Relaxed structures: R-3m Bi2Te2S(0001) on R-3m KSmS2(0001)

2 cells of Bi2Te2S(0001) on 2 of KSmS2(0001), with [1-210] along [1-210]; the film is strained by −3.4% and −3.4% in the plane and +3.9% along its normal. The learned potential PET-MAD placed the film on the substrate, for up to three pairs of terminations. DFT then relaxed up to 6 Å on each side of the interface, with the rest of the substrate held and the rest of the film rigid, and the same atoms of each slab alone.

The interface (12 Bi, 6 K, 18 S, 6 Sm and 12 Te atoms), relaxed in r2SCAN+rVV10:
54
Lattice="4.1143 0 0 0 7.1262 0 0 0 67.2" pbc="T T F"
K 2.057 3.595 7.469
S 4.114 2.396 9.278
S 2.056 5.921 9.325
Sm 2.056 1.159 10.717
Sm 4.11 4.771 10.782
S 4.113 0.022 12.203
S 2.056 3.542 12.203
K 0 2.375 14.321
K 2.057 5.938 14.321
S 2.057 1.188 16.446
S 0 4.751 16.446
Sm 0 0 17.964
Sm 2.057 3.563 17.964
S 0 2.375 19.482
S 2.057 5.938 19.482
K 2.057 1.188 21.607
K 0 4.751 21.607
S 2.057 3.582 23.701
S 0 7.111 23.706
Sm 0 2.357 25.198
Sm 2.057 5.965 25.251
S 2.057 1.202 26.708
S 0 4.741 26.731
K 2.058 3.55 28.547
Te 2.062 1.085 31.284
Te 0.004 4.695 31.324
Bi 2.062 3.462 33.144
Bi 0.005 7.073 33.163
S 0.005 2.304 34.936
S 2.062 5.87 34.939
Bi 2.063 1.12 36.757
Bi 0.006 4.684 36.757
Te 2.062 3.495 38.603
Te 0.004 7.058 38.603
Te 0.01 2.307 41.904
Te 2.067 5.87 41.904
Bi 2.07 1.122 43.747
Bi 0.013 4.685 43.747
S 2.066 3.497 45.544
S 0.009 7.06 45.544
Bi 0.006 2.308 47.343
Bi 2.063 5.871 47.343
Te 2.062 1.12 49.189
Te 0.004 4.683 49.189
Te 2.067 3.495 52.49
Te 0.01 7.058 52.49
Bi 0.013 2.31 54.334
Bi 2.07 5.873 54.334
S 2.064 1.121 56.122
S 0.007 4.684 56.122
Bi 2.067 3.491 57.927
Bi 0.009 7.054 57.927
Te 0.011 2.303 59.77
Te 2.068 5.866 59.77

The strained slab of R-3m Bi2Te2S(0001) alone (12 Bi, 6 S and 12 Te atoms), relaxed in r2SCAN+rVV10:
30
Lattice="4.1143 0 0 0 7.1262 0 0 0 43.2" pbc="T T F"
Te 2.063 1.12 7.373
Te 0.005 4.681 7.375
Bi 2.064 3.496 9.219
Bi 0.008 7.059 9.214
S 0.008 2.306 11.023
S 2.064 5.868 11.023
Bi 2.067 1.117 12.814
Bi 0.009 4.68 12.814
Te 2.065 3.492 14.659
Te 0.008 7.055 14.659
Te 0.013 2.303 17.961
Te 2.07 5.867 17.961
Bi 2.073 1.119 19.804
Bi 0.016 4.682 19.804
S 2.069 3.493 21.6
S 0.012 7.056 21.6
Bi 0.009 2.304 23.4
Bi 2.067 5.868 23.4
Te 2.065 1.116 25.245
Te 0.008 4.679 25.245
Te 2.07 3.491 28.547
Te 0.013 7.054 28.547
Bi 0.016 2.306 30.39
Bi 2.073 5.869 30.39
S 2.067 1.117 32.179
S 0.01 4.681 32.179
Bi 2.07 3.487 33.984
Bi 0.013 7.051 33.984
Te 0.014 2.299 35.827
Te 2.071 5.862 35.827
